Relaxed structures from a DFT study of interstitial O near the interface of amorphous Al2O3 on amorphous InGaZnO4

They can include metastable forms and reference structures, such as a clean host or a free molecule. Learned potentials proposed many of the starting structures, and made any amorphous part.

A periodic cell (Al104Ga40In40O317Zn40, charge +1, net moment 1 μB), relaxed in HSE06:
541
Lattice="11 11 0 -11 11 0 0 0 25.6374" pbc="T T T"
O -3.424 9.455 0.23
O 0.271 9.897 0.239
Ga -2.713 3.739 0.3
O 7.588 9.468 0.251
Ga -2.696 14.753 0.301
O 0.252 20.905 0.252
In 2.595 3.964 0.5
In 2.588 14.933 0.474
O -5.306 7.181 0.642
O 5.705 7.194 0.64
Zn -4.083 11.226 0.639
Zn 6.849 11.217 0.598
Zn -7.46 11.547 0.657
Zn 3.598 11.515 0.68
O -2.02 5.315 1.064
In -7.431 7.498 1.061
In 3.588 7.527 1.08
O 1.39 7.686 1.12
In -1.589 9.062 1.052
Ga -5.3 16.319 1.088
O -2.013 16.331 1.064
Ga 5.681 16.291 1.061
In -0.042 17.13 1.138
O 1.389 18.706 1.12
In -1.595 20.069 1.113
In -0.049 6.12 1.152
O -5.139 14.231 1.177
O 5.867 14.218 1.172
O 3.847 5.404 1.313
O 3.831 16.381 1.285
O -1.945 2.665 1.604
Zn -0.035 2.875 1.626
O -7.648 9.803 1.559
O 3.336 9.752 1.566
O -7.933 13.216 1.622
O 3.062 13.201 1.612
O -1.924 13.687 1.618
Zn -0.012 13.874 1.612
O 0.4 0.948 1.734
O 0.395 11.95 1.731
Zn -9.525 9.639 1.824
Zn 1.467 9.618 1.83
O 5.614 11.307 2.143
O 0.897 4.456 2.215
O 0.908 15.467 2.177
O -5.168 11.29 2.318
O -1.327 7.519 2.524
O -2.178 10.551 2.493
Ga 5.808 13.064 2.549
O 8.851 10.483 2.638
Ga -5.17 13.11 2.566
O -1.316 18.51 2.569
O -4.625 5.556 2.854
Zn -2.557 5.774 2.913
O -4.6 16.587 2.882
Zn -2.544 16.78 2.914
O -6.717 7.698 3.07
O 4.355 7.723 3.101
Ga -0.613 11.275 3.093
Ga 10.418 11.291 3.124
In -6.687 9.87 3.421
In 4.372 9.905 3.403
Ga -8.129 13.023 3.418
Ga 2.874 12.986 3.404
Zn -2.181 2.803 3.516
O 0.424 9.709 3.501
Zn -2.147 13.85 3.523
O 0.462 20.708 3.519
O 1.111 17.705 3.729
O 1.088 6.706 3.751
O 7.135 12.93 3.827
O -3.835 13.042 3.841
O 4.62 13.639 3.876
O -6.384 13.679 3.87
Ga 1.388 15.85 3.934
Ga 1.324 4.851 3.995
Ga -0.238 7.961 3.959
Zn 5.008 15.638 3.969
Zn -6.002 15.707 4.003
Ga -0.197 18.962 3.986
In -3.603 10.891 4.132
O -8.04 11.34 4.084
O 2.951 11.31 4.089
O -1.756 4.515 4.242
Zn 2.924 7.112 4.276
In -4.977 7.306 4.251
In 6.078 7.391 4.317
O 1.684 13.972 4.343
O -1.739 15.549 4.265
Zn 2.911 18.118 4.315
O 1.683 2.972 4.403
O -4.947 9.36 4.379
O 6.153 9.461 4.354
In 7.608 10.917 4.405
O -0.925 1.479 4.453
O -0.877 12.445 4.49
O 3.196 5.169 4.58
O 3.231 16.166 4.56
O -3.099 6.905 4.991
Zn 1.671 10.15 5.008
Zn -9.319 10.21 5.01
O -3.081 17.947 5.113
O -7.972 8.838 5.177
O 3.02 8.811 5.162
O -2.233 10.065 5.505
Ga 5.712 13.348 5.508
Ga -5.293 13.375 5.476
O -4.844 15.185 5.549
O 6.161 15.162 5.529
Zn 0.076 2.753 5.643
Zn 0.13 13.908 5.636
O -0.368 8.095 5.758
O 0.84 15.825 5.82
O -0.273 19.088 5.803
O 0.783 4.82 5.892
In -2.787 5.01 5.927
O 8.876 10.117 5.855
O -4.477 11.821 5.927
In -2.785 16.002 5.961
O -5.897 6.809 6.111
O 5.08 6.848 6.118
O 6.656 11.906 6.093
In 2.735 3.954 6.326
In 2.784 14.972 6.313
In -1.209 11.514 6.506
In -2.356 8.224 6.555
O -6.87 13.263 6.581
O 4.114 13.258 6.555
Zn 0.262 6.491 6.691
O 0.854 10.706 6.709
Zn 0.273 17.407 6.679
In -2.285 19.196 6.718
O -10.045 10.657 6.766
In -7.044 8.276 6.947
In 3.879 8.266 6.97
O -1.269 13.573 7.038
In 9.899 11.341 7.148
Zn 2.709 11.884 7.111
O -1.28 2.448 7.15
O 1.466 2.451 7.193
Zn -8.264 11.878 7.195
O 1.48 13.506 7.172
O -1.637 6.301 7.356
O 4.173 10.348 7.363
O -6.863 10.392 7.437
Zn 5.612 16.333 7.363
Zn -5.385 16.394 7.359
O -1.576 17.223 7.38
O 1.844 18.468 7.541
O 1.728 7.643 7.613
In -4.659 10.81 7.689
Ga 0.863 20.033 7.668
O -3.561 4.399 7.765
O -3.973 8.803 7.787
In 6.353 10.806 7.801
O -3.585 15.417 7.805
O 3.95 4.488 7.936
O 7.011 8.788 7.867
Ga 0.812 9.257 7.881
O 3.95 15.458 7.972
O -2.581 11.393 8.146
O -0.818 19.888 8.438
In -2.9 13.539 8.501
In 8.013 13.54 8.535
Ga -6.518 13.744 8.454
Ga 4.327 13.688 8.519
O -0.882 9.039 8.616
O 8.317 11.351 8.556
O -4.905 12.859 8.636
O 6.002 12.897 8.658
In 0.196 2.957 8.779
In 0.236 14.002 8.79
Zn -2.476 5.514 8.981
O -6.753 8.236 9.043
Zn -2.422 16.47 9.026
O 4.157 8.275 9.102
O 3.268 12.152 9.101
O -9.024 9.573 9.227
Ga 3.835 10.184 9.239
O -7.692 12.264 9.245
O -0.201 0.921 9.311
O -5.076 6.027 9.273
O 5.857 6.086 9.264
Ga -7.132 10.089 9.315
O 1.933 9.729 9.352
O -0.063 12.072 9.507
Zn 2.22 18.443 9.512
O -1.549 3.814 9.637
Zn 2.226 7.549 9.579
In -4.681 8.072 9.611
O -1.561 14.764 9.647
In 6.277 8.097 9.676
O -5.324 10.352 9.848
O 5.585 10.414 9.93
In -1.65 10.909 9.979
Zn -9.648 11.116 10.049
O 1.637 14.884 10.016
Ga -1.022 18.938 10.046
O 1.643 3.747 10.05
Ga -1.035 7.896 10.108
Zn 1.62 11.489 10.125
O -2.705 7.065 10.203
O -2.675 18.057 10.195
Ga 4.649 5.253 10.336
O 0.43 6.854 10.327
O -6.51 14.416 10.303
O 4.474 14.383 10.371
Ga 4.68 16.245 10.363
O 0.439 17.9 10.367
In 9.232 11.22 10.538
Zn -4.86 12.229 10.541
Zn 5.926 12.427 10.576
O -2.919 12.486 10.585
O 7.875 12.786 10.716
Ga -8.136 13.498 10.725
O 3.113 6.309 10.817
O 3.196 17.379 10.755
Ga 2.815 14.003 11.203
O -1.244 9.351 11.287
O -1.23 20.367 11.271
In 1.126 5.249 11.495
O -9.125 12.145 11.503
In 1.138 16.303 11.597
In -1.89 3.084 11.717
O 2.137 12.386 11.706
O 3.362 9.307 11.848
O -7.606 9.359 11.779
In -1.832 13.822 11.754
O -5.599 5.897 12.02
O 5.414 5.925 11.974
Zn -3.545 6.369 11.974
Ga -6.787 7.483 11.956
Ga 4.188 7.511 11.952
O -5.099 8.423 11.973
O 5.889 8.45 11.956
Zn -3.396 17.276 11.951
O -5.763 12.188 12.209
O -0.07 3.686 12.279
Zn 5.037 10.309 12.28
O 5.176 12.215 12.303
O -0.079 14.665 12.273
Zn -5.948 10.288 12.355
O -2.898 15.521 12.406
O -0.988 1.024 12.531
O -2.919 4.662 12.468
O 2.807 15.251 12.518
O -7.72 14.064 12.629
O 2.92 4.306 12.773
O -0.888 12.061 12.796
Ga 0.835 1.195 12.982
Ga -1.198 8.941 13.092
Ga 0.933 12.245 13.077
Ga -1.194 19.882 13.077
O -2.705 7.78 13.221
O -2.713 18.759 13.193
Ga -8.7 9.121 13.3
O 0.563 8.259 13.39
Ga 2.293 9.116 13.352
O 0.552 19.261 13.393
O 3.346 7.297 13.543
Zn 4.324 15.869 13.452
O 3.265 18.388 13.499
Zn 4.552 5.149 13.557
O 0.716 5.576 13.577
O 0.558 16.605 13.63
Ga 5.928 13.025 13.721
Ga -5.11 13.053 13.661
O -3.242 13.177 13.749
Ga -4.316 8.438 13.799
Ga 6.676 8.436 13.775
O 7.792 13.216 13.798
O -9.519 10.73 13.893
O 1.533 10.735 13.943
O -5.116 14.848 14.039
O 5.859 14.826 14.022
Al 0.064 4.012 14.088
Al -3.288 4.099 14.096
O -4.763 10.187 14.067
O 6.264 10.191 14.065
Al 0.055 14.982 14.061
Al -3.251 15.052 14.073
O 0.937 2.462 14.263
O 1.015 13.524 14.338
O 9.505 9.951 14.537
Al 0.679 6.95 14.599
O -1.497 9.931 14.585
Al 0.646 17.972 14.63
O -1.578 3.892 14.832
In -1.717 12.069 14.789
In 9.246 12.051 14.773
O -1.569 14.789 14.846
O -3.572 5.598 15.073
O -7.903 9.248 15.089
O 3.105 9.211 15.108
O -3.529 16.583 15.058
O -5.258 7.624 15.248
O 5.761 7.613 15.244
Al -7.369 7.523 15.326
O 4.121 16.714 15.341
O 4.166 5.707 15.443
Al 3.659 7.508 15.367
O -5.693 12.462 15.358
O 5.328 12.451 15.407
O -0.787 7.204 15.534
Al -9.08 10.435 15.64
O -0.807 18.245 15.571
O 1.983 6.755 15.723
Al 1.953 10.425 15.691
Al -4.832 10.941 15.663
Al 6.171 10.918 15.675
O 1.967 17.775 15.726
O 3.068 3.397 15.812
O 3.077 14.413 15.843
Al -5.195 5.727 15.874
Al -5.134 16.706 15.915
Al 1.384 2.508 16.034
O 0.676 4.255 15.99
Al -2.341 6.476 16.034
Al -1.144 8.944 16.015
Al -1.17 19.983 16.012
Al 2.451 5.038 16.091
Al 1.41 13.523 16.087
O 0.664 15.269 16.083
Al 2.445 16.055 16.092
Al -2.353 17.492 16.071
O -3.189 11.314 16.21
O 7.818 11.295 16.223
O -8.782 11.996 16.293
O 2.247 11.999 16.32
O -0.516 1.883 16.366
O -2.776 8.225 16.372
O 8.206 8.263 16.36
O 0.465 9.637 16.391
Al -6.4 13.77 16.409
Al 4.595 13.77 16.433
O 0.445 20.672 16.376
O -0.466 12.87 16.455
Al -1.22 3.564 16.651
Al -1.166 14.568 16.668
O 5.523 9.745 16.803
O -5.465 9.757 16.798
O -5.232 15.098 16.816
O 5.733 15.12 16.793
Al -4.459 8.236 16.947
Al 6.539 8.242 16.951
O -2.078 5.147 17.197
O -2.904 13.788 17.247
O 8.057 13.812 17.222
O -2.067 16.136 17.201
O -7.062 7.675 17.283
O 3.949 7.661 17.306
O -4.365 6.408 17.396
O -4.32 17.42 17.39
Al -3.726 4.334 17.629
O -8.282 10.17 17.686
O 2.719 10.15 17.683
Al -3.689 15.284 17.655
Al -6.816 9.318 17.841
Al -3.096 12.134 17.775
Al 7.894 12.154 17.772
O 2.493 5.205 17.857
Al 4.184 9.306 17.86
O -6.717 12.936 17.918
O 4.288 12.94 17.94
O 2.512 16.224 17.858
O 1.508 2.583 18.034
Al 0.973 9.572 18.11
Al -8.378 12.056 18.132
O 1.536 13.585 18.063
Al 0.972 20.589 18.091
Al 2.627 12.056 18.152
Al 2.729 6.865 18.349
Al 2.729 17.885 18.341
O -0.692 3.508 18.473
O -0.676 14.516 18.503
O 1.373 7.933 18.574
O -0.795 9.089 18.614
O -4.517 11.543 18.646
O 6.484 11.54 18.643
Al 1.152 15.309 18.647
O 1.371 18.954 18.563
O -0.799 20.103 18.596
Al -0.112 1.801 18.687
Al 1.146 4.3 18.663
O -4.241 8.517 18.721
O 6.75 8.511 18.726
O 9.329 11.825 18.743
Al -0.11 12.791 18.65
O -10.133 11.218 18.835
O 0.877 11.209 18.835
O -1.668 11.803 18.751
O 0.109 5.737 18.903
O 0.122 16.753 18.905
Al -1.553 5.047 19.223
Al -3.794 6.799 19.157
Al -1.533 16.053 19.226
Al -3.784 17.796 19.165
O -3.529 4.74 19.336
O -2.058 6.829 19.344
Al -0.307 7.432 19.299
O -3.52 15.741 19.347
O -2.049 17.837 19.333
Al -0.3 18.446 19.291
Al -5.889 12.517 19.466
Al 5.114 12.513 19.474
O 4.548 9.344 19.635
O -6.451 9.351 19.624
Al -1.52 10.306 19.674
Al 9.483 10.317 19.661
Al -4.623 9.978 19.799
Al 6.379 9.978 19.801
O 3.473 6.726 19.947
O -7.669 11.892 19.875
O 3.336 11.877 19.882
O 3.465 17.745 19.944
O 1.883 15.247 20.346
O 1.886 4.238 20.351
O -5.046 6.397 20.354
O 5.961 6.392 20.358
O 5.987 13.809 20.442
O 0.457 1.93 20.455
O -3.013 10.194 20.517
O 7.994 10.188 20.506
O 0.455 12.919 20.451
O -5.016 13.808 20.451
Al -6.155 7.771 20.742
Al 4.851 7.764 20.748
Al -10.023 11.205 20.725
Al 0.97 11.202 20.73
O 2.053 9.75 20.846
Al -4.842 15.626 20.8
Al 6.152 15.629 20.789
O -1.221 4.693 20.946
O -8.938 9.764 20.852
Al -7.247 10.478 20.94
Al 3.74 10.463 20.938
O -5.442 11.362 20.875
O 5.568 11.361 20.876
O 0.107 7.466 21.021
O -1.225 15.714 20.953
O 0.11 18.482 21.016
Al 2.957 5.474 21.068
O -0.563 10.388 21.103
Al 2.951 16.483 21.056
O -0.562 21.397 21.092
O -4.802 8.795 21.448
Al 1.309 3.003 21.495
O 6.204 8.794 21.451
Al 1.307 14.003 21.478
O 4.381 4.573 21.643
O 4.377 15.579 21.629
Al 0.06 5.774 21.822
Al 1.659 8.169 21.782
Al -4.404 12.666 21.816
Al 6.603 12.673 21.805
Al 0.061 16.786 21.82
Al 1.662 19.178 21.78
O 3.616 8.243 22.006
O -7.387 8.252 22.004
Al -3.411 9.623 22.137
Al 7.599 9.622 22.129
O 1.831 6.278 22.157
O -2.738 13.346 22.25
O 8.267 13.346 22.238
O 1.83 17.287 22.154
O -3.812 4.861 22.298
O -3.808 15.858 22.311
Al -2.131 4.199 22.393
Al -2.126 15.199 22.396
O -10 11.484 22.53
O 1.006 11.469 22.541
O -8.302 13.459 22.514
O 2.696 13.455 22.503
O 0.45 3.983 22.647
O 0.446 14.981 22.636
O 3.854 10.924 22.733
O -7.138 10.937 22.752
Al -0.392 10.242 22.883
Al -6.85 14.372 22.924
Al 4.147 14.372 22.904
Al -0.396 21.25 22.875
O -1.946 9.075 22.989
O 9.06 9.077 22.985
O -4.017 11.108 23.002
O 6.995 11.109 22.989
O -1.218 5.935 23.086
O -5.387 13.401 23.128
O 5.619 13.42 23.102
O -1.207 16.945 23.097
O 0.764 8.855 23.28
Al -8.534 11.853 23.309
Al 2.473 11.852 23.315
O 0.761 19.868 23.281
O -5.964 6.46 23.594
O 5.041 6.452 23.592
Al -6.856 7.92 23.632
Al 4.152 7.913 23.635
Al -4.422 5.761 23.705
Al -5.654 10.838 23.725
Al 5.347 10.828 23.683
Al -4.413 16.765 23.717
Al -1.72 7.46 23.759
Al -1.713 18.469 23.769
Al -2.294 12.723 23.865
Al 8.699 12.722 23.857
O -1.69 3.538 24.193
O -3.418 7.162 24.188
O -5.637 9.134 24.244
O 5.375 9.133 24.238
O -1.006 11.525 24.183
O 9.99 11.527 24.174
O -1.683 14.54 24.198
O -3.412 18.17 24.193
Al 0.096 3.913 24.336
Al 0.105 14.918 24.325
O -6.93 14.486 24.689
O 4.071 14.488 24.668
O 2.834 8.036 24.764
O 2.824 19.047 24.761
Al 1.048 8.384 25.013
O -8.871 11.52 24.961
O 2.158 11.521 24.973
Al -5.278 13.653 25.022
Al 5.718 13.652 24.998
Al 1.035 19.401 25.016
O -4.312 4.608 25.09
O 5.178 11.826 25.14
O -4.301 15.617 25.107
O 1.004 5.106 25.235
O -0.731 7.654 25.224
Al -4.447 8.212 25.189
Al 6.569 8.226 25.194
O -5.807 11.817 25.213
O -3.493 12.956 25.174
O 7.496 12.951 25.157
O 1.006 16.116 25.218
O -0.738 18.668 25.242
O 0.553 2.552 25.342
O 0.574 13.554 25.329
Al 0.425 0.731 25.502
Al 0.452 11.727 25.5
